Relaxed structures from a DFT study of an N vacancy near the interface of Al2O3 on GaN(0001)

They can include metastable forms and reference structures, such as a clean host or a free molecule. Learned potentials proposed many of the starting structures, and made any amorphous part.

A reaction's end (Al52Ga75H6N74O79, charge +1), relaxed in r2SCAN:
286
Lattice="11.4785 0 0 -0.4415 11.47 0 -0.3313 -0.3754 23.6772" pbc="T T T"
N 7.861 5.497 0.042
N 0.793 10.087 0.041
N 8.739 2.456 0.113
N 2.525 4.005 0.083
N 10.953 4.785 0.127
N 6.539 0.171 0.234
N 0.336 1.686 0.191
N 4.748 6.264 0.17
N 6.962 8.554 0.154
N 3.904 9.365 0.193
N 1.684 7.061 0.257
N 10.044 7.832 0.298
N 9.154 10.888 0.289
Ga 5.16 1.483 0.671
Ga 2.158 2.192 0.699
Ga 7.355 3.736 0.672
Ga 4.313 4.467 0.748
Ga 2.544 10.627 0.743
Ga 10.474 3.006 0.766
Ga 1.223 5.241 0.801
Ga 9.575 6.002 0.802
Ga 6.556 6.749 0.77
Ga 3.482 7.572 0.818
Ga 0.342 8.357 0.833
Ga 5.669 9.827 0.826
Ga 10.965 11.336 0.797
Ga 8.299 0.731 0.851
Ga 8.682 9.083 0.887
N 5.186 1.438 2.665
N 2.113 2.197 2.673
N 10.504 2.967 2.721
N 7.398 3.725 2.675
N 4.31 4.486 2.714
N 1.229 5.26 2.748
N 6.532 6.784 2.733
N 2.541 10.619 2.712
N 10.955 11.371 2.743
N 8.289 0.688 2.781
N 9.613 6.011 2.755
N 3.438 7.56 2.761
N 0.355 8.327 2.774
N 8.724 9.088 2.812
N 5.65 9.852 2.765
Ga 3.434 0.933 3.339
Ga 5.643 3.21 3.327
Ga 2.552 3.969 3.349
Ga 4.766 6.268 3.35
Ga 6.509 0.182 3.365
Ga 0.355 1.693 3.356
Ga 8.728 2.48 3.366
Ga 10.94 4.743 3.377
Ga 7.841 5.493 3.355
Ga 1.674 7.04 3.387
Ga 10.057 7.799 3.384
Ga 6.957 8.565 3.403
Ga 3.871 9.356 3.365
Ga 0.797 10.111 3.398
Ga 9.181 10.881 3.397
N 6.521 0.173 5.319
N 3.426 0.927 5.304
N 0.351 1.684 5.321
N 8.744 2.461 5.327
N 5.647 3.214 5.293
N 2.545 3.97 5.315
N 10.94 4.737 5.338
N 7.851 5.507 5.311
N 4.764 6.28 5.312
N 10.063 7.799 5.342
N 3.869 9.351 5.326
N 9.189 10.873 5.35
N 1.666 7.033 5.352
N 6.968 8.58 5.351
N 0.787 10.099 5.35
Ga 5.189 1.438 5.943
Ga 7.411 3.727 5.946
Ga 4.32 4.486 5.916
Ga 1.224 5.236 5.949
Ga 6.538 6.785 5.943
Ga 3.445 7.561 5.923
Ga 11.393 -0.09 5.993
Ga 8.291 0.673 5.958
Ga 2.107 2.189 5.971
Ga 10.51 2.95 5.976
Ga 9.61 6.013 5.959
Ga 0.339 8.319 5.963
Ga 8.746 9.086 5.97
Ga 5.639 9.863 5.956
Ga 2.548 10.624 5.972
N 8.298 0.657 7.915
N 5.177 1.437 7.893
N 2.1 2.192 7.938
N 10.525 2.939 7.942
N 7.421 3.728 7.899
N 4.317 4.498 7.863
N 1.215 5.231 7.949
N 9.61 6.011 7.913
N 6.546 6.802 7.892
N 3.435 7.562 7.906
N 8.771 9.079 7.926
N 5.631 9.867 7.91
N 2.535 10.619 7.929
N -0.064 -0.111 7.957
N 0.348 8.299 7.951
Ga 1.678 7.022 8.406
Ga 6.517 0.193 8.548
Ga 8.742 2.439 8.539
Ga 5.643 3.219 8.494
Ga 2.584 3.962 8.541
Ga 4.783 6.277 8.473
Ga 6.982 8.604 8.508
Ga 3.864 9.363 8.538
Ga 3.427 0.927 8.583
Ga 0.356 1.659 8.631
Ga 10.894 4.734 8.577
Ga 7.845 5.514 8.553
Ga 10.057 7.772 8.584
Ga 0.8 10.075 8.617
Ga 9.198 10.87 8.575
N 5.639 3.244 10.418
N 4.779 6.307 10.396
N 6.993 8.65 10.442
N 6.491 0.236 10.496
N 3.395 0.934 10.541
N 8.756 2.449 10.478
N 2.594 4.016 10.502
N 10.895 4.761 10.547
N 7.818 5.524 10.518
N 10.078 7.737 10.539
N 3.833 9.359 10.488
N 9.227 10.878 10.523
N 0.359 1.627 10.632
N 0.819 9.978 10.59
Ga 7.399 3.706 11.049
Ga 1.239 5.311 10.983
Ga 10.491 2.93 11.144
Ga 4.388 4.539 11.066
Ga 6.524 6.857 11.079
Ga 3.537 7.577 11.094
Ga 8.769 9.11 11.097
Ga 5.647 9.912 11.056
Ga 8.288 0.666 11.177
Ga 5.156 1.513 11.163
Ga 2.125 2.235 11.218
Ga 2.54 10.627 11.233
Ga 9.534 6.005 11.291
Ga 0.298 8.243 11.304
Ga -0.511 11.267 11.305
H 8.315 0.598 12.709
O 1.101 5.074 12.807
O 6.614 7.38 12.835
O 4.826 1.921 12.933
O 7.33 3.363 12.87
O 4.812 4.755 12.893
O 3.958 7.433 12.866
O 9.072 8.976 12.92
O 5.342 9.974 12.863
O 1.847 2.501 13.051
O 10.399 3.023 13.07
O 9.043 6.127 13.139
O -0.231 10.704 13.088
O 2.576 10.895 13.107
O 0.148 7.822 13.157
Al 5.622 3.294 13.736
Al 8.165 7.672 13.678
Al 0.502 3.628 13.789
H 2.541 8.39 13.814
Al 5.341 8.366 13.823
Al 8.736 2.91 13.885
Al 4.065 6.001 13.938
Al 4.204 10.895 13.929
Al 0.853 6.388 13.957
Al 10.54 9.236 14.095
H 1.987 8.684 14.193
Al 1.123 11.2 14.324
Al 2.82 2.447 14.561
O 8.634 1.341 14.748
O -0.283 5.229 14.811
O 2.455 6.14 14.755
Al 9.347 5.735 14.927
O 6.978 8.616 14.857
O 5.508 0.498 15.017
O 4.117 3.642 14.987
O 4.325 9.434 14.982
O 0.377 0.844 15.137
O 5.098 6.846 15.063
O 9.644 7.639 15.101
O 6.642 2.99 15.231
O 8.979 4.017 15.187
O 9.417 10.268 15.218
O 2.997 0.792 15.25
O 0.651 9.7 15.267
Al 10.119 0.526 15.378
O 1.343 3.188 15.367
Al 7.007 1.188 15.601
O 7.54 5.948 15.655
Al 7.946 9.651 15.957
Al 6.509 7.317 16.144
Al 7.461 4.229 16.293
Al 4.477 0.86 16.509
Al 2.439 6.511 16.494
Al 0.61 1.994 16.637
Al -0.138 5.072 16.624
O 7.234 11.106 16.563
Al 4.346 3.988 16.729
Al 4.082 9.175 16.667
O 0.752 6.53 16.837
O 2.585 8.247 16.803
O 10.312 1.451 16.853
Al 0.966 9.116 16.902
O 9.747 5.83 16.95
Al 9.617 7.614 17.034
O 7.965 8.275 17.09
O 6.132 1.456 17.215
O 3.804 2.397 17.279
O 5.923 4.545 17.372
O 3.228 5.236 17.417
O 5.324 8.054 17.353
O 10.757 8.909 17.445
O -0.007 3.569 17.514
O 3.965 10.768 17.46
O 8.5 3.832 17.775
Al 9.545 2.466 18.041
Al 7.129 0.382 18.089
O 1.496 1.393 18.104
O 1.549 9.86 18.481
Al 9.06 5.366 18.701
O 8.48 1.197 18.771
Al 3.306 2.337 18.976
O 9.689 7.218 19
Al 5.066 7.683 19.072
Al 10.262 9.318 19.126
Al 1.524 -0.01 19.206
Al 5.891 4.647 19.206
O 2.132 3.685 19.349
O 5.893 10.801 19.256
O -0.638 11.03 19.315
Al 0.306 3.476 19.391
Al 2.919 5.332 19.376
O 4.642 6.017 19.43
O 1.659 6.651 19.444
O 3.736 8.817 19.418
O 8.67 10.13 19.357
Al 4.078 10.66 19.364
O 10.556 2.205 19.508
O 10.703 4.965 19.456
O 3.385 0.616 19.598
Al 9.853 0.509 19.686
O 4.81 3.276 19.671
O 7.534 5.213 19.71
Al 1.933 8.453 19.658
Al -0.206 6.672 19.826
O 6.494 8.102 19.941
Al 7.102 9.698 19.873
O 0.103 8.508 20.084
O 1.574 -0.276 21.14
O 6.728 2.085 21.346
O 0.533 3.626 21.315
O 3.034 5.146 21.305
O 3.967 10.625 21.324
O 9.319 0.632 21.419
O 5.801 4.774 21.534
O 2.032 8.65 21.476
O 3.402 2.292 21.553
Al 5.238 2.941 21.557
O 8.958 3.858 21.585
O 10.78 6.322 21.566
O 7.232 9.765 21.643
Al 3.158 0.463 21.679
Al 7.6 5.134 21.651
O 8.017 6.924 21.731
O 4.824 7.647 21.746
O 10.019 9.266 21.745
Al 0.469 9.596 21.769
Al 8.343 2.134 21.901
Al 2.231 3.648 21.87
Al 10.604 4.52 21.919
Al 6.627 8.072 21.891
Al 4.473 5.9 21.982
Al 3.658 9.007 22.015
Al 9.624 7.529 22.149
Al 8.758 10.481 22.148
H -0.017 1.288 22.847
H 6.246 -0.234 22.89
H 1.349 6.713 22.914
N 3.091 0.511 23.653
N 5.26 2.864 23.652

A reaction's end (Al52Ga75H6N74O79, charge +1), relaxed in r2SCAN:
286
Lattice="11.4785 0 0 -0.4415 11.47 0 -0.3313 -0.3754 23.6772" pbc="T T T"
N 7.854 5.494 0.039
N 0.791 10.084 0.042
N 8.732 2.453 0.113
N 2.522 4.002 0.077
N 10.947 4.781 0.125
N 6.533 0.167 0.236
N 0.33 1.681 0.186
N 4.745 6.262 0.171
N 6.958 8.552 0.156
N 3.901 9.36 0.193
N 1.679 7.058 0.255
N 10.039 7.831 0.299
N 9.15 10.887 0.289
Ga 5.155 1.48 0.67
Ga 2.153 2.189 0.691
Ga 7.349 3.735 0.674
Ga 4.31 4.463 0.744
Ga 2.541 10.623 0.744
Ga 10.468 3.001 0.761
Ga 1.219 5.237 0.796
Ga 9.568 6 0.798
Ga 6.551 6.747 0.773
Ga 3.477 7.568 0.818
Ga 0.337 8.353 0.834
Ga 5.664 9.823 0.83
Ga 10.961 11.332 0.798
Ga 8.293 0.727 0.852
Ga 8.677 9.082 0.888
N 5.179 1.435 2.665
N 2.105 2.188 2.664
N 10.491 2.958 2.714
N 7.389 3.724 2.677
N 4.305 4.484 2.708
N 1.218 5.252 2.744
N 9.598 6.01 2.75
N 6.523 6.782 2.736
N 2.535 10.613 2.711
N 10.946 11.364 2.742
N 8.279 0.682 2.781
N 3.43 7.555 2.759
N 0.346 8.322 2.773
N 8.713 9.085 2.813
N 5.642 9.846 2.77
Ga 3.427 0.927 3.335
Ga 0.346 1.688 3.348
Ga 5.634 3.208 3.329
Ga 2.548 3.96 3.336
Ga 6.499 0.177 3.367
Ga 8.715 2.475 3.364
Ga 10.922 4.737 3.363
Ga 7.829 5.492 3.361
Ga 4.757 6.265 3.352
Ga 1.665 7.035 3.383
Ga 10.047 7.795 3.382
Ga 6.949 8.56 3.411
Ga 3.863 9.349 3.37
Ga 0.79 10.106 3.397
Ga 9.171 10.876 3.399
N 6.506 0.168 5.322
N 3.419 0.918 5.3
N 0.337 1.677 5.311
N 8.721 2.454 5.325
N 5.635 3.215 5.296
N 2.544 3.953 5.294
N 10.907 4.727 5.316
N 7.833 5.509 5.32
N 4.75 6.28 5.314
N 1.651 7.021 5.344
N 10.049 7.796 5.339
N 3.859 9.341 5.33
N 0.777 10.093 5.347
N 6.958 8.575 5.361
N 9.174 10.865 5.353
Ga 5.178 1.438 5.944
Ga 4.308 4.489 5.917
Ga 1.202 5.205 5.904
Ga 3.426 7.553 5.932
Ga 8.276 0.666 5.96
Ga 2.096 2.178 5.956
Ga 10.49 2.939 5.959
Ga 7.396 3.727 5.951
Ga 9.595 6.015 5.959
Ga 6.517 6.785 5.961
Ga 0.326 8.312 5.959
Ga 8.737 9.078 5.983
Ga 5.628 9.858 5.963
Ga 2.539 10.616 5.971
Ga 10.938 11.372 5.987
N -0.081 -0.119 7.949
N 8.28 0.649 7.917
N 5.167 1.447 7.897
N 2.086 2.172 7.923
N 10.494 2.917 7.924
N 7.404 3.735 7.907
N 4.302 4.513 7.871
N 1.178 5.164 7.855
N 9.593 6.021 7.922
N 6.514 6.807 7.917
N 3.394 7.556 7.915
N 0.341 8.291 7.94
N 8.766 9.069 7.945
N 5.622 9.867 7.917
N 2.528 10.615 7.926
Ga 1.63 6.951 8.354
Ga 8.716 2.433 8.536
Ga 5.623 3.233 8.503
Ga 2.564 3.949 8.499
Ga 10.865 4.711 8.532
Ga 4.743 6.298 8.511
Ga 6.972 8.608 8.528
Ga 3.854 9.356 8.543
Ga 6.499 0.197 8.556
Ga 3.419 0.921 8.574
Ga 0.336 1.651 8.611
Ga 7.827 5.525 8.563
Ga 10.071 7.776 8.612
Ga 0.79 10.069 8.605
Ga 9.186 10.867 8.581
H 1.421 6.498 10.024
N 5.613 3.286 10.432
N 4.706 6.372 10.45
N 6.482 0.279 10.508
N 3.398 0.948 10.533
N 8.715 2.448 10.475
N 2.592 3.977 10.47
N 10.81 4.709 10.516
N 7.801 5.553 10.533
N 6.998 8.669 10.466
N 3.881 9.436 10.484
N 9.215 10.886 10.533
N 0.335 1.644 10.617
N 10.149 7.754 10.588
N 0.811 10.057 10.573
Ga 1.141 5.095 10.927
Ga 10.441 2.905 11.142
Ga 7.381 3.729 11.051
Ga 4.355 4.578 11.083
Ga 6.502 6.88 11.105
Ga 8.779 9.114 11.12
Ga 5.669 9.961 11.081
Ga 8.272 0.675 11.185
Ga 5.137 1.55 11.176
Ga 2.114 2.214 11.188
Ga 3.586 7.732 11.234
Ga 2.549 10.652 11.214
Ga -0.082 -0.167 11.301
Ga 9.533 6.022 11.299
Ga 0.291 8.423 11.45
H 1.925 7.716 11.451
H 8.32 0.606 12.717
O 1.075 5.121 12.761
O 4.751 1.985 12.946
O 7.317 3.369 12.87
O 4.803 4.807 12.909
O 6.626 7.391 12.867
O 9.091 8.976 12.944
O 5.369 10.017 12.894
O 1.842 2.524 13.009
O 3.992 7.55 12.986
O 10.397 3.027 13.07
O -0.221 10.679 13.081
O 2.575 10.828 13.098
O 9.067 6.133 13.154
O 0.192 7.885 13.266
Al 8.18 7.675 13.701
Al 5.614 3.329 13.751
Al 0.513 3.636 13.78
Al 8.728 2.918 13.89
Al 5.37 8.417 13.867
Al 4.095 6.072 13.959
Al 0.86 6.401 13.963
Al 4.184 10.901 13.954
Al 10.561 9.226 14.147
Al 1.147 11.149 14.328
Al 2.872 2.424 14.483
O 8.654 1.342 14.748
O 2.465 6.192 14.733
O -0.252 5.218 14.815
Al 9.364 5.738 14.945
O 6.991 8.631 14.885
O 5.535 0.511 15.005
O 4.134 3.635 14.989
O 4.306 9.449 15.005
O 5.115 6.847 15.135
O 9.641 7.643 15.123
O 0.419 0.807 15.151
O 3.047 0.766 15.199
O 6.661 2.997 15.225
O 8.984 4.026 15.187
O 9.445 10.277 15.247
O 1.387 3.162 15.324
O 0.71 9.647 15.259
Al 10.151 0.539 15.376
Al 7.028 1.192 15.598
O 7.561 5.96 15.684
Al 7.97 9.659 15.979
Al 6.529 7.328 16.181
Al 7.464 4.235 16.297
Al 4.5 0.868 16.503
Al 2.473 6.529 16.481
Al 0.654 2.015 16.623
Al -0.096 5.11 16.633
O 7.245 11.111 16.568
Al 4.344 3.985 16.727
Al 4.104 9.192 16.693
O 10.343 1.512 16.823
O 0.769 6.603 16.786
O 2.632 8.242 16.836
Al 0.982 9.052 16.896
O 9.778 5.83 16.952
Al 9.621 7.611 17.054
O 7.978 8.287 17.114
O 6.152 1.467 17.21
O 3.812 2.389 17.274
O 5.923 4.539 17.372
O 3.214 5.229 17.407
O 5.354 8.089 17.384
O 10.762 8.909 17.445
O 0.086 3.61 17.504
O 3.985 10.789 17.474
O 8.512 3.837 17.773
Al 9.536 2.46 18.035
Al 7.131 0.382 18.09
O 1.521 1.398 18.102
O 1.55 9.845 18.474
Al 9.068 5.362 18.706
O 8.494 1.187 18.759
Al 3.304 2.328 18.969
O 9.69 7.208 19
Al 5.07 7.689 19.089
Al 10.28 9.336 19.121
Al 1.54 -0.017 19.193
Al 5.89 4.645 19.206
O 5.907 10.805 19.265
O -0.626 11.045 19.3
Al 0.321 3.483 19.38
O 2.147 3.683 19.365
Al 2.92 5.333 19.377
O 4.641 6.018 19.418
O 1.654 6.65 19.433
O 3.742 8.825 19.433
O 8.686 10.133 19.368
Al 4.092 10.666 19.38
O 10.565 2.216 19.484
O 10.711 4.965 19.454
O 3.39 0.611 19.604
Al 9.867 0.517 19.689
O 4.812 3.27 19.668
O 7.535 5.211 19.708
Al 1.936 8.453 19.658
Al -0.207 6.674 19.834
Al 7.116 9.695 19.876
O 6.503 8.101 19.952
O 0.102 8.509 20.086
O 1.578 -0.284 21.136
O 6.728 2.081 21.339
O 0.532 3.624 21.31
O 3.033 5.152 21.304
O 3.972 10.626 21.333
O 9.328 0.639 21.418
O 5.799 4.773 21.527
O 2.033 8.644 21.477
O 3.404 2.289 21.555
Al 5.237 2.937 21.553
O 8.957 3.856 21.582
O 10.777 6.32 21.568
O 7.238 9.766 21.646
Al 3.157 0.461 21.681
Al 7.598 5.133 21.652
O 8.018 6.922 21.733
O 4.825 7.644 21.743
O 10.023 9.267 21.75
Al 0.471 9.593 21.773
Al 8.34 2.134 21.903
Al 2.232 3.647 21.861
Al 10.603 4.516 21.918
Al 6.629 8.073 21.895
Al 4.473 5.898 21.986
Al 3.659 9.004 22.015
Al 8.762 10.484 22.148
Al 9.623 7.53 22.151
H -0.024 1.281 22.842
H 6.239 -0.24 22.892
H 1.345 6.711 22.912
N 5.258 2.861 23.649
N 3.088 0.507 23.653

A reaction's end (Al52Ga75H6N74O79, charge +1), relaxed in r2SCAN:
286
Lattice="11.4785 0 0 -0.4415 11.47 0 -0.3313 -0.3754 23.6772" pbc="T T T"
N 7.861 5.495 0.035
N 0.794 10.087 0.037
N 8.739 2.457 0.106
N 2.525 4.005 0.081
N 10.954 4.785 0.127
N 6.967 8.555 0.148
N 6.542 0.176 0.227
N 0.338 1.687 0.181
N 4.752 6.266 0.166
N 3.909 9.365 0.191
N 1.686 7.062 0.255
N 10.047 7.834 0.292
N 9.156 10.891 0.283
Ga 5.162 1.484 0.668
Ga 2.159 2.191 0.691
Ga 7.356 3.736 0.669
Ga 4.316 4.465 0.736
Ga 2.546 10.63 0.731
Ga 8.302 0.734 0.847
Ga 10.474 3.004 0.757
Ga 1.226 5.243 0.796
Ga 9.573 6.005 0.791
Ga 6.561 6.752 0.762
Ga 3.485 7.573 0.811
Ga 0.344 8.358 0.828
Ga 5.677 9.832 0.815
Ga 10.966 11.339 0.789
Ga 8.686 9.087 0.879
N 5.188 1.443 2.664
N 2.111 2.197 2.664
N 10.501 2.965 2.711
N 7.398 3.728 2.675
N 4.314 4.486 2.7
N 1.229 5.263 2.747
N 9.608 6.016 2.742
N 6.54 6.791 2.723
N 2.541 10.63 2.696
N 10.953 11.378 2.735
N 8.291 0.693 2.777
N 3.442 7.565 2.759
N 0.356 8.332 2.773
N 8.724 9.096 2.804
N 5.66 9.861 2.752
Ga 3.435 0.94 3.335
Ga 5.644 3.214 3.328
Ga 2.559 3.966 3.331
Ga 4.777 6.264 3.326
Ga 3.879 9.377 3.337
Ga 6.512 0.19 3.363
Ga 0.354 1.698 3.353
Ga 8.727 2.483 3.366
Ga 10.929 4.742 3.355
Ga 7.841 5.497 3.353
Ga 1.675 7.045 3.379
Ga 10.05 7.801 3.368
Ga 6.959 8.571 3.397
Ga 0.799 10.124 3.381
Ga 9.181 10.887 3.395
N 6.523 0.188 5.318
N 3.426 0.937 5.302
N 0.348 1.693 5.319
N 8.736 2.465 5.328
N 5.643 3.225 5.296
N 2.556 3.963 5.292
N 10.917 4.733 5.308
N 7.852 5.511 5.311
N 4.785 6.275 5.281
N 10.047 7.801 5.324
N 6.967 8.589 5.347
N 3.882 9.39 5.287
N 0.789 10.121 5.33
N 9.188 10.879 5.35
N 1.67 7.04 5.368
Ga 3.502 7.593 5.837
Ga 5.188 1.449 5.948
Ga 4.317 4.499 5.919
Ga 1.205 5.195 5.886
Ga 6.544 6.794 5.942
Ga 0.309 8.354 5.913
Ga 11.391 -0.081 5.994
Ga 8.29 0.679 5.965
Ga 2.107 2.193 5.972
Ga 10.5 2.952 5.975
Ga 7.405 3.734 5.952
Ga 9.609 6.017 5.957
Ga 8.743 9.092 5.975
Ga 5.646 9.881 5.955
Ga 2.549 10.634 5.965
N 3.492 7.613 7.786
N 8.295 0.662 7.924
N 5.171 1.456 7.9
N 2.094 2.206 7.942
N 10.514 2.942 7.942
N 7.407 3.737 7.908
N 4.3 4.53 7.876
N 1.184 5.212 7.864
N 9.609 6.014 7.913
N 6.553 6.818 7.895
N 0.34 8.314 7.906
N 8.781 9.079 7.93
N 5.643 9.889 7.912
N 2.535 10.629 7.922
N -0.063 -0.113 7.955
Ga 1.7 7.03 8.008
Ga 8.732 2.446 8.546
Ga 5.622 3.241 8.509
Ga 2.553 3.986 8.545
Ga 4.787 6.319 8.471
Ga 6.99 8.622 8.521
Ga 3.874 9.377 8.519
Ga 6.51 0.214 8.566
Ga 3.42 0.938 8.586
Ga 0.345 1.658 8.632
Ga 10.893 4.737 8.576
Ga 7.844 5.522 8.557
Ga 10.071 7.768 8.602
Ga 0.804 10.068 8.627
Ga 9.2 10.872 8.584
H 2.72 6.274 9.442
H 2.208 6.607 9.928
N 5.599 3.273 10.439
N 4.763 6.363 10.421
N 6.47 0.271 10.523
N 3.376 0.947 10.545
N 8.729 2.451 10.485
N 2.537 4.062 10.52
N 7.799 5.529 10.521
N 7.001 8.671 10.458
N 3.849 9.395 10.475
N 9.222 10.878 10.53
N 0.339 1.613 10.625
N 10.851 4.734 10.559
N 10.1 7.729 10.554
N 0.817 9.934 10.588
Ga 7.375 3.714 11.054
Ga 4.349 4.581 11.085
Ga 1.132 5.287 11.117
Ga 6.533 6.875 11.09
Ga 8.804 9.099 11.108
Ga 5.666 9.945 11.085
Ga 8.284 0.667 11.187
Ga 5.115 1.544 11.197
Ga 2.094 2.245 11.202
Ga 10.468 2.902 11.158
Ga 3.644 7.687 11.224
Ga 2.516 10.627 11.219
Ga 9.516 6.012 11.292
Ga 0.423 8.085 11.314
Ga -0.5 11.225 11.305
H 8.31 0.596 12.72
O 7.307 3.358 12.875
O 4.794 4.817 12.905
O 1.098 5.006 12.916
O 6.593 7.386 12.852
O 9.084 8.955 12.934
O 5.321 9.97 12.889
O 4.716 2.012 12.965
O 1.823 2.442 13.038
O 3.889 7.507 12.987
O 10.389 2.992 13.089
O 9.035 6.117 13.148
O -0.235 10.699 13.098
O 2.564 10.82 13.094
O 0.213 7.836 13.245
Al 8.158 7.666 13.691
Al 5.61 3.345 13.753
Al 0.505 3.55 13.832
Al 8.72 2.898 13.895
Al 5.33 8.375 13.871
Al 4.037 6.027 13.993
Al 0.829 6.362 14.021
Al 4.157 10.869 13.967
Al 10.58 9.202 14.09
Al 1.136 11.15 14.315
Al 2.896 2.406 14.481
O 8.651 1.326 14.753
O 2.433 6.194 14.807
O -0.303 5.207 14.873
Al 9.334 5.723 14.942
O 6.974 8.617 14.875
O 5.539 0.476 14.993
O 4.117 3.68 14.987
O 4.269 9.414 15.009
O 5.104 6.845 15.101
O 9.632 7.616 15.12
O 3.063 0.746 15.2
O 0.416 0.796 15.165
O 6.638 2.98 15.231
O 8.962 4.006 15.195
O 9.447 10.246 15.226
O 0.721 9.646 15.251
Al 10.146 0.505 15.377
O 1.402 3.128 15.361
Al 7.024 1.171 15.592
O 7.532 5.937 15.668
Al 7.97 9.64 15.962
Al 6.518 7.314 16.169
Al 7.453 4.216 16.306
Al 4.505 0.844 16.498
Al 0.645 1.98 16.635
Al 2.414 6.504 16.55
O 7.254 11.094 16.563
Al 4.338 3.983 16.734
Al -0.167 5.077 16.673
Al 4.074 9.161 16.7
O 10.337 1.451 16.843
O 0.727 6.527 16.898
O 2.587 8.226 16.871
Al 0.976 9.113 16.906
O 9.718 5.825 16.982
Al 9.623 7.611 17.045
O 7.971 8.272 17.105
O 6.148 1.44 17.203
O 3.816 2.377 17.261
O 5.917 4.533 17.379
O 3.22 5.22 17.441
O 5.333 8.057 17.375
O 10.764 8.914 17.444
O 0.014 3.558 17.514
O 3.977 10.767 17.469
O 8.501 3.817 17.785
Al 9.557 2.456 18.032
Al 7.144 0.371 18.083
O 1.526 1.394 18.118
O 1.558 9.864 18.486
Al 9.054 5.359 18.711
O 8.494 1.188 18.761
Al 3.285 2.318 18.95
O 9.699 7.231 19.016
Al 5.071 7.68 19.089
Al 10.269 9.311 19.129
Al 1.532 -0.016 19.217
Al 5.885 4.639 19.21
O 5.905 10.8 19.258
O -0.629 11.028 19.316
Al 0.308 3.472 19.394
O 2.131 3.674 19.363
O 10.709 4.966 19.447
Al 2.925 5.319 19.391
O 4.645 6.014 19.441
O 3.748 8.822 19.432
O 8.68 10.129 19.361
Al 4.092 10.664 19.372
O 10.563 2.2 19.505
O 1.673 6.646 19.46
O 3.396 0.613 19.61
Al 9.861 0.504 19.685
O 4.796 3.272 19.665
O 7.529 5.212 19.711
Al 1.945 8.451 19.657
Al -0.194 6.672 19.825
O 6.506 8.096 19.946
Al 7.112 9.693 19.871
O 0.117 8.508 20.087
O 1.581 -0.277 21.145
O 6.729 2.086 21.336
O 0.531 3.623 21.317
O 3.037 5.14 21.311
O 3.981 10.627 21.332
O 9.323 0.633 21.416
Al 5.234 2.936 21.548
O 5.802 4.767 21.53
O 2.041 8.651 21.478
O 3.406 2.29 21.565
O 8.961 3.858 21.58
Al 7.6 5.13 21.65
O 10.786 6.318 21.564
O 7.238 9.764 21.641
Al 3.167 0.464 21.677
O 8.023 6.919 21.731
O 4.831 7.645 21.744
O 10.024 9.265 21.741
Al 0.476 9.593 21.765
Al 8.344 2.134 21.893
Al 2.232 3.642 21.865
Al 10.605 4.519 21.921
Al 6.635 8.071 21.887
Al 4.477 5.898 21.977
Al 3.667 9.007 22.011
Al 9.629 7.528 22.141
Al 8.763 10.481 22.141
H -0.015 1.289 22.837
H 6.248 -0.224 22.883
H 1.352 6.714 22.911
N 5.264 2.863 23.647
N 3.095 0.512 23.651
